Relaxed structures from a DFT study of Sn at the Σ7 (21-30)[0001] symmetric tilt grain boundary in hcp Ru

They can include metastable forms and reference structures, such as a clean host or a free molecule. Learned potentials proposed many of the starting structures, and made any amorphous part.

A periodic cell (Ru107Sn), relaxed in r2SCAN with the first 16 atoms held:
108
Lattice="4.2623 7.1544 0 -4.2623 7.1544 0 0 0 24.4834" pbc="T T T"
Ru 1.066 2.713 0.559
Ru -1.065 4.311 0.594
Ru 1.066 9.867 0.559
Ru -1.065 11.465 0.594
Ru -3.196 7.284 0.99
Ru 1.066 7.285 0.99
Ru -1.065 8.839 1.774
Ru 3.197 8.84 1.774
Ru 1.066 2.329 22.514
Ru 1.066 9.484 22.514
Ru -1.065 6.449 23.426
Ru 3.197 6.448 23.426
Ru 1.066 4.989 23.677
Ru 1.066 12.144 23.677
Ru -1.065 8.812 23.876
Ru 3.197 8.812 23.876
Ru 1.066 4.815 2.058
Ru 1.066 11.969 2.059
Ru -1.066 6.301 2.33
Ru 3.197 6.301 2.329
Ru 1.066 2.234 3.121
Ru 1.066 9.389 3.119
Ru -1.066 3.784 3.291
Ru -1.065 10.938 3.291
Ru -3.196 6.846 3.821
Ru 1.066 6.845 3.821
Ru -1.064 8.359 4.271
Ru 3.197 8.359 4.271
Ru 1.066 4.294 4.759
Ru 1.066 11.449 4.757
Ru -1.064 5.833 5.018
Ru 3.197 5.833 5.018
Ru -3.196 8.878 5.713
Ru 1.066 8.876 5.721
Ru -1.064 3.258 5.963
Ru -1.067 10.413 5.963
Ru -3.197 6.34 6.493
Ru 1.065 6.344 6.499
Ru -1.067 7.865 6.896
Ru 3.199 7.865 6.896
Ru 1.065 3.779 7.433
Ru 1.066 10.936 7.419
Ru -1.067 5.316 7.648
Ru -1.063 12.47 7.648
Ru -3.196 8.396 8.369
Ru 1.066 8.398 8.363
Ru -1.073 2.77 8.65
Ru -1.058 9.925 8.651
Ru -3.196 5.846 9.084
Ru 1.066 5.827 9.092
Ru -1.054 7.341 9.505
Ru 3.186 7.341 9.505
Ru 1.066 3.303 10.059
Ru 1.066 10.421 10.106
Ru -1.072 4.823 10.259
Ru -1.059 11.977 10.259
Ru -3.196 7.765 11.002
Ru 1.066 7.828 11.139
Ru -0.997 9.322 11.35
Ru -1.134 2.166 11.351
Ru -3.196 5.477 11.623
Ru 1.066 5.497 11.641
Sn 1.066 2.722 12.808
Ru -1.126 4.456 12.805
Ru 1.066 9.975 12.826
Ru -1.005 11.611 12.804
Ru -1.051 7.034 13.266
Ru 3.18 7.033 13.267
Ru -3.197 5.474 14.021
Ru 1.065 5.485 14.023
Ru -1.122 2.359 14.374
Ru -1.009 9.514 14.374
Ru 1.065 7.985 14.612
Ru -3.198 7.95 14.712
Ru -1.072 4.932 15.384
Ru -1.06 12.086 15.384
Ru 1.065 3.421 15.634
Ru 1.066 10.55 15.59
Ru -1.052 7.466 16.114
Ru 3.183 7.465 16.116
Ru -3.196 5.966 16.547
Ru 1.066 5.945 16.552
Ru -1.073 2.871 17.041
Ru -1.058 10.026 17.041
Ru -3.196 8.484 17.299
Ru 1.066 8.486 17.303
Ru -1.07 5.434 18.005
Ru 3.202 5.433 18.005
Ru 1.066 3.894 18.237
Ru 1.066 11.053 18.25
Ru -1.066 7.969 18.779
Ru 3.197 7.969 18.779
Ru -3.196 6.445 19.188
Ru 1.066 6.446 19.184
Ru -1.064 3.374 19.707
Ru -1.067 10.528 19.706
Ru 1.066 1.841 19.933
Ru 1.066 8.992 19.927
Ru -1.066 5.915 20.656
Ru 3.197 5.915 20.655
Ru 1.066 4.391 20.934
Ru 1.066 11.546 20.933
Ru -1.064 8.474 21.359
Ru 3.197 8.474 21.359
Ru -3.197 6.961 21.808
Ru 1.066 6.961 21.804
Ru -1.066 3.901 22.409
Ru -1.064 11.055 22.409

A periodic cell (Ru107Sn), relaxed in r2SCAN with the first 16 atoms held:
108
Lattice="4.2623 7.1544 0 -4.2623 7.1544 0 0 0 24.4834" pbc="T T T"
Ru 1.066 2.713 0.559
Ru -1.065 4.311 0.594
Ru 1.066 9.867 0.559
Ru -1.065 11.465 0.594
Ru -3.196 7.284 0.99
Ru 1.066 7.285 0.99
Ru -1.065 8.839 1.774
Ru 3.197 8.84 1.774
Ru 1.066 2.329 22.514
Ru 1.066 9.484 22.514
Ru -1.065 6.449 23.426
Ru 3.197 6.448 23.426
Ru 1.066 4.989 23.677
Ru 1.066 12.144 23.677
Ru -1.065 8.812 23.876
Ru 3.197 8.812 23.876
Ru 1.066 4.816 2.065
Ru 1.066 11.97 2.065
Ru -1.066 6.301 2.333
Ru 3.198 6.302 2.334
Ru 1.066 2.238 3.127
Ru 1.066 9.393 3.127
Ru -1.066 3.787 3.298
Ru -1.065 10.942 3.298
Ru -3.196 6.849 3.826
Ru 1.066 6.85 3.822
Ru -1.065 8.366 4.285
Ru 3.197 8.367 4.284
Ru 1.066 4.298 4.769
Ru 1.066 11.452 4.769
Ru -1.065 5.84 5.029
Ru 3.197 5.84 5.029
Ru -3.196 8.883 5.734
Ru 1.066 8.883 5.734
Ru -1.066 3.263 5.98
Ru -1.064 10.418 5.98
Ru -3.197 6.353 6.508
Ru 1.066 6.353 6.506
Ru -1.065 7.875 6.921
Ru 3.196 7.875 6.921
Ru 1.065 3.798 7.428
Ru 1.066 10.951 7.439
Ru -1.068 5.328 7.658
Ru -1.063 12.482 7.658
Ru -3.196 8.408 8.398
Ru 1.066 8.403 8.403
Ru -1.064 2.781 8.668
Ru -1.067 9.936 8.668
Ru -3.196 5.848 9.093
Ru 1.066 5.832 9.08
Ru -1.067 7.365 9.565
Ru 3.198 7.365 9.565
Ru 1.066 3.282 10.142
Ru 1.066 10.438 10.138
Ru -1.07 4.837 10.265
Ru -1.061 11.99 10.264
Ru 1.066 7.909 11.167
Ru -3.196 7.956 11.189
Ru -1.063 2.226 11.409
Ru -1.067 9.381 11.408
Ru 1.066 5.52 11.561
Ru -3.197 5.551 11.615
Ru 1.066 2.905 12.818
Ru -1.148 4.489 12.8
Ru 1.066 10.047 12.814
Ru -0.984 11.643 12.8
Ru -1.202 7.137 13.107
Ru 3.332 7.138 13.105
Ru -3.197 5.518 14.013
Sn 1.065 5.574 14.035
Ru -1.065 2.388 14.308
Ru -1.066 9.542 14.308
Ru -3.197 8.069 14.56
Ru 1.065 8.108 14.564
Ru -1.132 4.898 15.403
Ru -1 12.053 15.403
Ru 1.065 3.321 15.591
Ru 1.065 10.52 15.561
Ru -1.065 7.473 16.058
Ru 3.196 7.473 16.058
Ru -3.196 5.976 16.55
Ru 1.066 5.973 16.587
Ru -1.068 2.866 17.03
Ru -1.063 10.02 17.03
Ru -3.197 8.49 17.265
Ru 1.066 8.481 17.268
Ru -1.071 5.444 17.994
Ru 3.203 5.444 17.995
Ru 1.066 3.905 18.227
Ru 1.066 11.064 18.236
Ru -1.066 7.968 18.759
Ru 3.197 7.968 18.758
Ru -3.197 6.447 19.184
Ru 1.066 6.44 19.175
Ru -1.065 3.373 19.691
Ru -1.066 10.527 19.691
Ru 1.066 1.836 19.917
Ru 1.066 8.995 19.914
Ru -1.065 5.914 20.655
Ru 3.196 5.914 20.655
Ru 1.065 4.388 20.927
Ru 1.066 11.541 20.924
Ru -1.064 8.476 21.348
Ru 3.197 8.476 21.347
Ru -3.197 6.962 21.8
Ru 1.066 6.961 21.802
Ru -1.065 3.902 22.407
Ru -1.065 11.056 22.407

A slab (Ru107Sn, net moment 3.5 μB), relaxed in r2SCAN with the first 16 atoms held:
108
Lattice="4.2623 7.1544 0 -4.2623 7.1544 0 0 0 36.46" pbc="T T F"
Ru 1.067 2.347 16.278
Ru 1.067 9.502 16.278
Ru -1.064 6.462 17.182
Ru 3.198 6.462 17.182
Ru 1.067 4.999 17.436
Ru 1.067 12.153 17.436
Ru -1.064 8.826 17.639
Ru 3.198 8.826 17.639
Ru 1.067 2.718 18.807
Ru -1.064 4.32 18.838
Ru 1.067 9.873 18.807
Ru -1.064 11.473 18.838
Ru -3.195 7.293 19.244
Ru 1.067 7.293 19.244
Ru -1.064 8.841 20.022
Ru 3.198 8.842 20.022
Sn 1.067 2.777 6.424
Ru -1.118 4.458 6.509
Ru -1.01 11.612 6.509
Ru 1.067 9.994 6.751
Ru -1.05 6.922 7.322
Ru 3.184 6.921 7.322
Ru -3.195 5.454 7.574
Ru 1.067 5.465 7.596
Ru -1.08 2.353 8.144
Ru -1.048 9.507 8.144
Ru -3.195 7.983 8.435
Ru 1.067 7.982 8.429
Ru -1.073 4.933 9.033
Ru -1.055 12.087 9.033
Ru 1.067 10.56 9.317
Ru 1.067 3.424 9.353
Ru -1.064 7.467 9.901
Ru 3.197 7.467 9.901
Ru 1.067 5.946 10.211
Ru -3.195 5.961 10.216
Ru -1.067 2.874 10.791
Ru -1.062 10.028 10.791
Ru -3.195 8.498 11.051
Ru 1.067 8.495 11.069
Ru -1.066 5.44 11.723
Ru 3.2 5.44 11.723
Ru 1.067 3.904 11.982
Ru 1.067 11.058 11.989
Ru -1.068 7.977 12.537
Ru 3.202 7.977 12.537
Ru -3.195 6.45 12.915
Ru 1.067 6.455 12.916
Ru -1.064 3.385 13.449
Ru -1.064 10.539 13.449
Ru 1.067 1.852 13.685
Ru 1.067 9.004 13.683
Ru -1.064 5.926 14.388
Ru 3.198 5.926 14.388
Ru 1.067 4.4 14.678
Ru 1.067 11.558 14.683
Ru -1.065 8.487 15.119
Ru 3.199 8.487 15.118
Ru -3.195 6.97 15.552
Ru 1.067 6.97 15.552
Ru -1.064 3.915 16.166
Ru -1.064 11.069 16.166
Ru 1.067 4.814 20.315
Ru 1.067 11.969 20.315
Ru -1.064 6.302 20.596
Ru 3.198 6.302 20.596
Ru 1.067 2.235 21.374
Ru 1.067 9.39 21.374
Ru -1.064 3.785 21.546
Ru -1.064 10.939 21.546
Ru -3.195 6.845 22.091
Ru 1.067 6.845 22.091
Ru -1.064 8.362 22.531
Ru 3.198 8.362 22.53
Ru 1.067 4.296 23.026
Ru 1.067 11.45 23.026
Ru -1.064 5.835 23.304
Ru 3.198 5.835 23.304
Ru -3.195 8.877 23.977
Ru 1.067 8.877 23.977
Ru -1.064 3.266 24.227
Ru -1.064 10.42 24.227
Ru -3.195 6.338 24.779
Ru 1.067 6.338 24.779
Ru -1.064 7.86 25.15
Ru 3.198 7.86 25.15
Ru 1.067 3.783 25.695
Ru 1.067 10.938 25.695
Ru -1.064 5.309 25.961
Ru -1.064 12.463 25.961
Ru -3.195 8.409 26.614
Ru 1.067 8.409 26.614
Ru -1.064 2.785 26.908
Ru -1.064 9.939 26.908
Ru -3.195 5.825 27.437
Ru 1.067 5.825 27.437
Ru -1.064 7.34 27.794
Ru 3.198 7.34 27.794
Ru 1.067 3.287 28.35
Ru 1.067 10.441 28.35
Ru -1.064 4.813 28.643
Ru -1.064 11.967 28.643
Ru -3.195 7.731 29.193
Ru 1.067 7.731 29.193
Ru -1.065 2.219 29.443
Ru -1.064 9.374 29.443
Ru -3.195 5.5 29.959
Ru 1.067 5.501 29.958

A slab (Ru107Sn, net moment 7.1 μB), relaxed in r2SCAN with the first 16 atoms held:
108
Lattice="4.2623 7.1544 0 -4.2623 7.1544 0 0 0 36.46" pbc="T T F"
Ru 1.067 2.347 16.278
Ru 1.067 9.502 16.278
Ru -1.064 6.462 17.182
Ru 3.198 6.462 17.182
Ru 1.067 4.999 17.436
Ru 1.067 12.153 17.436
Ru -1.064 8.826 17.639
Ru 3.198 8.826 17.639
Ru 1.067 2.718 18.807
Ru -1.064 4.32 18.838
Ru 1.067 9.873 18.807
Ru -1.064 11.473 18.838
Ru -3.195 7.293 19.244
Ru 1.067 7.293 19.244
Ru -1.064 8.841 20.022
Ru 3.198 8.842 20.022
Ru -1.064 4.442 6.503
Ru -1.064 11.596 6.503
Ru 1.067 2.882 6.757
Ru 1.067 10.036 6.757
Ru -1.064 6.93 7.323
Ru 3.198 6.93 7.323
Ru -3.195 5.443 7.581
Ru 1.067 5.443 7.581
Ru -1.064 2.341 8.143
Ru -1.064 9.495 8.143
Ru -3.195 8.003 8.433
Ru 1.067 8.003 8.432
Ru -1.064 4.933 9.028
Ru -1.064 12.088 9.028
Ru 1.067 3.41 9.304
Ru 1.067 10.564 9.304
Ru -1.064 7.469 9.899
Ru 3.198 7.469 9.899
Ru -3.195 5.951 10.221
Ru 1.067 5.951 10.221
Ru -1.064 2.875 10.799
Ru -1.064 10.029 10.799
Ru -3.195 8.493 11.066
Ru 1.067 8.493 11.066
Ru -1.064 5.438 11.724
Ru 3.198 5.438 11.724
Ru 1.067 3.908 11.991
Ru 1.067 11.062 11.99
Ru -1.064 7.978 12.538
Ru 3.198 7.978 12.538
Ru -3.195 6.454 12.911
Ru 1.067 6.454 12.911
Ru -1.064 3.386 13.449
Ru -1.064 10.54 13.449
Ru 1.067 1.853 13.683
Ru 1.067 9.008 13.683
Ru -1.064 5.928 14.39
Ru 3.198 5.928 14.39
Ru 1.067 4.403 14.684
Ru 1.067 11.557 14.684
Ru -1.064 8.488 15.116
Ru 3.198 8.488 15.116
Ru -3.195 6.97 15.552
Ru 1.067 6.971 15.552
Ru -1.064 3.916 16.168
Ru -1.064 11.07 16.168
Ru 1.067 4.815 20.32
Ru 1.067 11.97 20.317
Ru -1.064 6.304 20.601
Ru 3.198 6.304 20.601
Ru 1.067 2.237 21.375
Ru 1.067 9.39 21.376
Ru -1.065 3.786 21.545
Ru -1.064 10.94 21.545
Ru -3.195 6.849 22.098
Ru 1.067 6.846 22.104
Ru -1.064 8.363 22.533
Ru 3.198 8.363 22.533
Ru 1.067 4.295 23.022
Ru 1.067 11.45 23.025
Ru -1.06 5.833 23.302
Ru 3.194 5.833 23.302
Ru -3.195 8.881 23.974
Ru 1.067 8.884 23.973
Ru -1.061 3.269 24.226
Ru -1.068 10.423 24.226
Ru -3.195 6.335 24.78
Ru 1.067 6.336 24.797
Ru -1.064 7.86 25.146
Ru 3.198 7.86 25.146
Ru 1.067 3.788 25.709
Ru 1.067 10.946 25.69
Ru -1.062 5.315 25.976
Ru -1.067 12.469 25.976
Ru -3.195 8.405 26.616
Ru 1.067 8.389 26.628
Ru -1.063 2.772 26.905
Ru -1.066 9.927 26.905
Ru -3.195 5.848 27.424
Ru 1.067 5.855 27.451
Ru -1.071 7.347 27.779
Ru 3.205 7.347 27.779
Ru 1.067 3.291 28.337
Ru 1.067 10.418 28.348
Ru -1.123 4.785 28.616
Ru -1.006 11.939 28.616
Ru -3.196 7.745 29.211
Ru 1.067 7.893 29.2
Ru -1.038 2.217 29.437
Ru -1.09 9.371 29.437
Ru -3.195 5.475 29.956
Sn 1.067 5.345 30.219

A slab (Ru107Sn, net moment 3.8 μB), relaxed in r2SCAN with the first 16 atoms held:
108
Lattice="4.2623 7.1544 0 -4.2623 7.1544 0 0 0 36.46" pbc="T T F"
Ru 1.067 2.347 16.278
Ru 1.067 9.502 16.278
Ru -1.064 6.462 17.182
Ru 3.198 6.462 17.182
Ru 1.067 4.999 17.436
Ru 1.067 12.153 17.436
Ru -1.064 8.826 17.639
Ru 3.198 8.826 17.639
Ru 1.067 2.718 18.807
Ru -1.064 4.32 18.838
Ru 1.067 9.873 18.807
Ru -1.064 11.473 18.838
Ru -3.195 7.293 19.244
Ru 1.067 7.293 19.244
Ru -1.064 8.841 20.022
Ru 3.198 8.842 20.022
Sn -1.064 11.578 6.168
Ru -1.064 4.469 6.496
Ru 1.007 2.859 6.759
Ru 1.127 10.013 6.759
Ru -1.064 6.943 7.318
Ru 3.198 7.002 7.304
Ru -3.175 5.429 7.586
Ru 1.046 5.429 7.586
Ru -1.064 2.324 8.169
Ru -1.064 9.488 8.165
Ru -3.187 8.01 8.438
Ru 1.059 8.01 8.438
Ru -1.064 4.936 9.031
Ru -1.064 12.083 9.057
Ru 1.061 3.411 9.307
Ru 1.073 10.566 9.307
Ru -1.064 7.478 9.893
Ru 3.198 7.459 9.883
Ru -3.197 5.942 10.207
Ru 1.069 5.942 10.207
Ru -1.064 2.883 10.802
Ru -1.064 10.028 10.785
Ru -3.199 8.492 11.069
Ru 1.071 8.492 11.069
Ru -1.064 5.438 11.718
Ru 3.198 5.438 11.707
Ru 1.068 3.905 11.991
Ru 1.066 11.06 11.991
Ru -1.064 7.976 12.538
Ru 3.198 7.978 12.542
Ru -3.199 6.456 12.907
Ru 1.07 6.455 12.907
Ru -1.064 3.384 13.45
Ru -1.064 10.542 13.454
Ru 1.068 1.853 13.683
Ru 1.066 9.007 13.683
Ru -1.064 5.93 14.386
Ru 3.198 5.927 14.382
Ru 1.066 4.404 14.681
Ru 1.068 11.558 14.681
Ru -1.064 8.49 15.116
Ru 3.198 8.492 15.115
Ru -3.196 6.97 15.549
Ru 1.068 6.97 15.549
Ru -1.064 3.916 16.166
Ru -1.064 11.071 16.164
Ru 1.067 4.814 20.316
Ru 1.067 11.969 20.316
Ru -1.064 6.302 20.596
Ru 3.198 6.302 20.596
Ru 1.067 2.236 21.374
Ru 1.067 9.39 21.374
Ru -1.064 3.785 21.547
Ru -1.064 10.939 21.547
Ru -3.195 6.845 22.092
Ru 1.067 6.845 22.091
Ru -1.064 8.362 22.531
Ru 3.198 8.362 22.53
Ru 1.067 4.296 23.026
Ru 1.067 11.45 23.026
Ru -1.064 5.835 23.304
Ru 3.198 5.835 23.304
Ru -3.195 8.877 23.977
Ru 1.067 8.877 23.977
Ru -1.064 3.266 24.227
Ru -1.064 10.42 24.227
Ru -3.196 6.339 24.779
Ru 1.067 6.338 24.779
Ru -1.064 7.86 25.15
Ru 3.198 7.86 25.15
Ru 1.067 3.783 25.695
Ru 1.067 10.938 25.695
Ru -1.064 5.309 25.961
Ru -1.064 12.463 25.961
Ru -3.195 8.409 26.614
Ru 1.067 8.409 26.614
Ru -1.064 2.785 26.908
Ru -1.064 9.939 26.909
Ru -3.196 5.826 27.437
Ru 1.067 5.826 27.437
Ru -1.064 7.34 27.794
Ru 3.198 7.34 27.794
Ru 1.067 3.287 28.35
Ru 1.067 10.441 28.35
Ru -1.064 4.813 28.642
Ru -1.064 11.967 28.643
Ru -3.195 7.732 29.193
Ru 1.067 7.732 29.193
Ru -1.064 2.219 29.443
Ru -1.064 9.374 29.444
Ru -3.195 5.501 29.959
Ru 1.066 5.501 29.959

A slab (Ru107Sn, net moment 7.6 μB), relaxed in r2SCAN with the first 16 atoms held:
108
Lattice="4.2623 7.1544 0 -4.2623 7.1544 0 0 0 36.46" pbc="T T F"
Ru 1.067 2.347 16.278
Ru 1.067 9.502 16.278
Ru -1.064 6.462 17.182
Ru 3.198 6.462 17.182
Ru 1.067 4.999 17.436
Ru 1.067 12.153 17.436
Ru -1.064 8.826 17.639
Ru 3.198 8.826 17.639
Ru 1.067 2.718 18.807
Ru -1.064 4.32 18.838
Ru 1.067 9.873 18.807
Ru -1.064 11.473 18.838
Ru -3.195 7.293 19.244
Ru 1.067 7.293 19.244
Ru -1.064 8.841 20.022
Ru 3.198 8.842 20.022
Ru -1.064 4.439 6.483
Ru -1.064 11.567 6.511
Ru 1.094 2.892 6.753
Ru 1.04 10.047 6.753
Sn 3.198 7.14 6.86
Ru -1.064 6.925 7.316
Ru 1.05 5.45 7.597
Ru -3.179 5.45 7.597
Ru -1.064 2.386 8.148
Ru -1.064 9.493 8.14
Ru -3.172 7.989 8.431
Ru 1.043 7.989 8.431
Ru -1.064 4.92 9.026
Ru -1.064 12.092 9.062
Ru 1.075 3.414 9.304
Ru 1.059 10.569 9.304
Ru -1.064 7.47 9.909
Ru 3.198 7.463 9.934
Ru -3.191 5.95 10.227
Ru 1.062 5.95 10.227
Ru -1.064 2.876 10.787
Ru -1.064 10.052 10.788
Ru -3.192 8.499 11.062
Ru 1.064 8.499 11.062
Ru -1.064 5.446 11.721
Ru 3.198 5.438 11.72
Ru 1.062 3.911 11.992
Ru 1.072 11.065 11.992
Ru -1.064 7.98 12.536
Ru 3.198 7.982 12.523
Ru -3.195 6.455 12.911
Ru 1.067 6.455 12.912
Ru -1.064 3.387 13.456
Ru -1.064 10.539 13.451
Ru 1.065 1.852 13.681
Ru 1.069 9.007 13.681
Ru -1.064 5.929 14.392
Ru 3.198 5.929 14.398
Ru 1.068 4.405 14.683
Ru 1.066 11.559 14.683
Ru -1.064 8.494 15.116
Ru 3.198 8.488 15.113
Ru -3.194 6.973 15.552
Ru 1.065 6.973 15.552
Ru -1.064 3.918 16.164
Ru -1.064 11.071 16.164
Ru 1.067 4.814 20.317
Ru 1.067 11.969 20.317
Ru -1.064 6.302 20.596
Ru 3.198 6.302 20.596
Ru 1.067 2.235 21.374
Ru 1.067 9.39 21.374
Ru -1.064 3.785 21.547
Ru -1.064 10.939 21.547
Ru -3.195 6.845 22.092
Ru 1.067 6.845 22.092
Ru -1.064 8.362 22.531
Ru 3.198 8.362 22.531
Ru 1.067 4.295 23.026
Ru 1.067 11.45 23.026
Ru -1.064 5.835 23.305
Ru 3.198 5.835 23.305
Ru -3.195 8.877 23.978
Ru 1.067 8.877 23.978
Ru -1.064 3.266 24.227
Ru -1.064 10.42 24.228
Ru -3.196 6.338 24.78
Ru 1.067 6.338 24.78
Ru -1.064 7.86 25.15
Ru 3.198 7.86 25.15
Ru 1.067 3.783 25.695
Ru 1.067 10.938 25.695
Ru -1.064 5.309 25.962
Ru -1.064 12.463 25.962
Ru -3.195 8.409 26.614
Ru 1.067 8.409 26.614
Ru -1.064 2.785 26.909
Ru -1.064 9.939 26.909
Ru -3.195 5.826 27.438
Ru 1.067 5.826 27.438
Ru -1.064 7.34 27.795
Ru 3.198 7.34 27.795
Ru 1.067 3.287 28.351
Ru 1.067 10.441 28.351
Ru -1.064 4.813 28.643
Ru -1.064 11.967 28.643
Ru -3.195 7.731 29.194
Ru 1.067 7.731 29.194
Ru -1.064 2.22 29.444
Ru -1.064 9.374 29.444
Ru -3.195 5.501 29.959
Ru 1.067 5.501 29.959

A slab (Ru108Sn, net moment 4.6 μB), relaxed in r2SCAN with the first 16 atoms held:
109
Lattice="4.2623 7.1544 0 -4.2623 7.1544 0 0 0 36.46" pbc="T T F"
Ru 1.067 2.347 16.278
Ru 1.067 9.502 16.278
Ru -1.064 6.462 17.182
Ru 3.198 6.462 17.182
Ru 1.067 4.999 17.436
Ru 1.067 12.153 17.436
Ru -1.064 8.826 17.639
Ru 3.198 8.826 17.639
Ru 1.067 2.718 18.807
Ru -1.064 4.32 18.838
Ru 1.067 9.873 18.807
Ru -1.064 11.473 18.838
Ru -3.195 7.293 19.244
Ru 1.067 7.293 19.244
Ru -1.064 8.841 20.022
Ru 3.198 8.842 20.022
Sn -1.065 8.967 5.457
Ru -1.065 4.449 6.493
Ru -1.065 11.608 6.487
Ru 1.021 2.928 6.743
Ru 1.112 10.082 6.743
Ru -1.065 6.92 7.268
Ru 3.198 6.928 7.317
Ru -3.189 5.453 7.58
Ru 1.059 5.453 7.58
Ru -1.065 2.338 8.16
Ru -1.065 9.509 8.17
Ru -3.197 8.008 8.433
Ru 1.068 8.008 8.433
Ru -1.065 4.909 9.038
Ru -1.065 12.083 9.021
Ru 1.067 3.406 9.31
Ru 1.066 10.56 9.31
Ru -1.065 7.472 9.888
Ru 3.198 7.471 9.894
Ru -3.191 5.949 10.215
Ru 1.062 5.949 10.215
Ru -1.065 2.879 10.801
Ru -1.065 10.035 10.805
Ru -3.194 8.492 11.06
Ru 1.065 8.492 11.06
Ru -1.064 5.44 11.723
Ru 3.198 5.442 11.724
Ru 1.07 3.912 11.995
Ru 1.064 11.066 11.995
Ru -1.064 7.979 12.536
Ru 3.198 7.979 12.535
Ru -3.196 6.455 12.912
Ru 1.067 6.455 12.912
Ru -1.064 3.386 13.449
Ru -1.064 10.541 13.452
Ru 1.067 1.854 13.683
Ru 1.067 9.008 13.683
Ru -1.064 5.929 14.392
Ru 3.198 5.928 14.39
Ru 1.066 4.402 14.681
Ru 1.067 11.557 14.681
Ru -1.064 8.488 15.115
Ru 3.198 8.489 15.116
Ru -3.196 6.971 15.551
Ru 1.067 6.971 15.551
Ru -1.064 3.916 16.169
Ru -1.064 11.072 16.168
Ru 1.067 4.814 20.316
Ru 1.067 11.969 20.316
Ru -1.064 6.302 20.596
Ru 3.198 6.302 20.596
Ru 1.067 2.236 21.374
Ru 1.067 9.39 21.374
Ru -1.064 3.785 21.547
Ru -1.064 10.939 21.547
Ru -3.195 6.845 22.091
Ru 1.067 6.845 22.091
Ru -1.064 8.362 22.53
Ru 3.198 8.362 22.531
Ru 1.067 4.296 23.026
Ru 1.067 11.45 23.026
Ru -1.064 5.835 23.305
Ru 3.198 5.835 23.305
Ru -3.195 8.877 23.977
Ru 1.067 8.877 23.977
Ru -1.064 3.266 24.227
Ru -1.064 10.42 24.227
Ru -3.195 6.339 24.78
Ru 1.067 6.338 24.78
Ru -1.064 7.86 25.15
Ru 3.198 7.86 25.15
Ru 1.067 3.783 25.695
Ru 1.067 10.938 25.695
Ru -1.064 5.309 25.962
Ru -1.064 12.463 25.962
Ru -3.195 8.409 26.614
Ru 1.067 8.409 26.614
Ru -1.064 2.784 26.909
Ru -1.064 9.939 26.909
Ru -3.195 5.826 27.438
Ru 1.067 5.826 27.438
Ru -1.064 7.34 27.794
Ru 3.198 7.34 27.793
Ru 1.067 3.287 28.35
Ru 1.067 10.442 28.35
Ru -1.064 4.813 28.642
Ru -1.064 11.968 28.644
Ru -3.196 7.732 29.193
Ru 1.067 7.732 29.194
Ru -1.064 2.219 29.443
Ru -1.064 9.373 29.444
Ru -3.193 5.501 29.959
Ru 1.065 5.501 29.959

A slab (Ru107Sn, net moment 3.8 μB), relaxed in r2SCAN with the first 16 atoms held:
108
Lattice="4.2623 7.1544 0 -4.2623 7.1544 0 0 0 36.46" pbc="T T F"
Ru 1.067 2.347 16.278
Ru 1.067 9.502 16.278
Ru -1.064 6.462 17.182
Ru 3.198 6.462 17.182
Ru 1.067 4.999 17.436
Ru 1.067 12.153 17.436
Ru -1.064 8.826 17.639
Ru 3.198 8.826 17.639
Ru 1.067 2.718 18.807
Ru -1.064 4.32 18.838
Ru 1.067 9.873 18.807
Ru -1.064 11.473 18.838
Ru -3.195 7.293 19.244
Ru 1.067 7.293 19.244
Ru -1.064 8.841 20.022
Ru 3.198 8.842 20.022
Ru -1.064 4.443 6.503
Ru -1.064 11.597 6.503
Ru 1.067 2.883 6.757
Ru 1.067 10.037 6.757
Ru -1.064 6.93 7.323
Ru 3.198 6.93 7.323
Ru -3.195 5.443 7.581
Ru 1.067 5.443 7.581
Ru -1.064 2.341 8.143
Ru -1.064 9.496 8.143
Ru -3.195 8.004 8.433
Ru 1.067 8.004 8.433
Ru -1.064 4.934 9.028
Ru -1.064 12.088 9.028
Ru 1.067 3.41 9.304
Ru 1.067 10.565 9.304
Ru -1.064 7.47 9.899
Ru 3.198 7.469 9.899
Ru -3.195 5.951 10.221
Ru 1.067 5.952 10.221
Ru -1.064 2.876 10.799
Ru -1.064 10.03 10.799
Ru -3.195 8.494 11.066
Ru 1.067 8.494 11.066
Ru -1.064 5.439 11.723
Ru 3.198 5.438 11.723
Ru 1.067 3.908 11.99
Ru 1.067 11.063 11.99
Ru -1.064 7.979 12.539
Ru 3.198 7.979 12.538
Ru -3.195 6.455 12.911
Ru 1.067 6.455 12.911
Ru -1.064 3.386 13.449
Ru -1.064 10.541 13.449
Ru 1.067 1.854 13.683
Ru 1.067 9.008 13.683
Ru -1.064 5.929 14.391
Ru 3.198 5.928 14.391
Ru 1.067 4.403 14.683
Ru 1.067 11.557 14.683
Ru -1.064 8.489 15.116
Ru 3.198 8.488 15.116
Ru -3.196 6.971 15.552
Ru 1.067 6.971 15.552
Ru -1.064 3.916 16.169
Ru -1.064 11.071 16.168
Ru 1.067 4.814 20.318
Ru 1.067 11.969 20.318
Ru -1.064 6.302 20.595
Ru 3.198 6.301 20.598
Ru 1.066 2.236 21.375
Ru 1.067 9.391 21.375
Ru -1.064 3.786 21.548
Ru -1.064 10.938 21.553
Ru -3.194 6.845 22.09
Ru 1.065 6.845 22.09
Ru -1.064 8.362 22.527
Ru 3.198 8.36 22.529
Ru 1.068 4.295 23.027
Ru 1.066 11.45 23.027
Ru -1.064 5.832 23.302
Ru 3.198 5.834 23.299
Ru -3.196 8.878 23.976
Ru 1.067 8.878 23.976
Ru -1.064 3.265 24.227
Ru -1.064 10.416 24.236
Ru -3.201 6.337 24.779
Ru 1.072 6.337 24.779
Ru 3.198 7.866 25.145
Ru -1.064 7.861 25.154
Ru 1.067 3.779 25.705
Ru 1.067 10.934 25.705
Ru -1.064 5.316 25.973
Ru -1.064 12.46 25.977
Ru -3.202 8.414 26.611
Ru 1.073 8.414 26.611
Ru -1.064 2.782 26.905
Ru -1.064 9.923 26.869
Ru -3.186 5.837 27.434
Ru 1.057 5.837 27.434
Ru -1.064 7.325 27.741
Ru 3.198 7.32 27.78
Ru 1.044 3.285 28.355
Ru 1.089 10.439 28.355
Ru -1.064 4.807 28.651
Ru -1.064 11.995 28.652
Ru -3.249 7.719 29.202
Ru 1.12 7.719 29.202
Ru -1.064 2.225 29.448
Sn -1.064 9.349 29.739
Ru -3.19 5.499 29.958
Ru 1.061 5.499 29.959
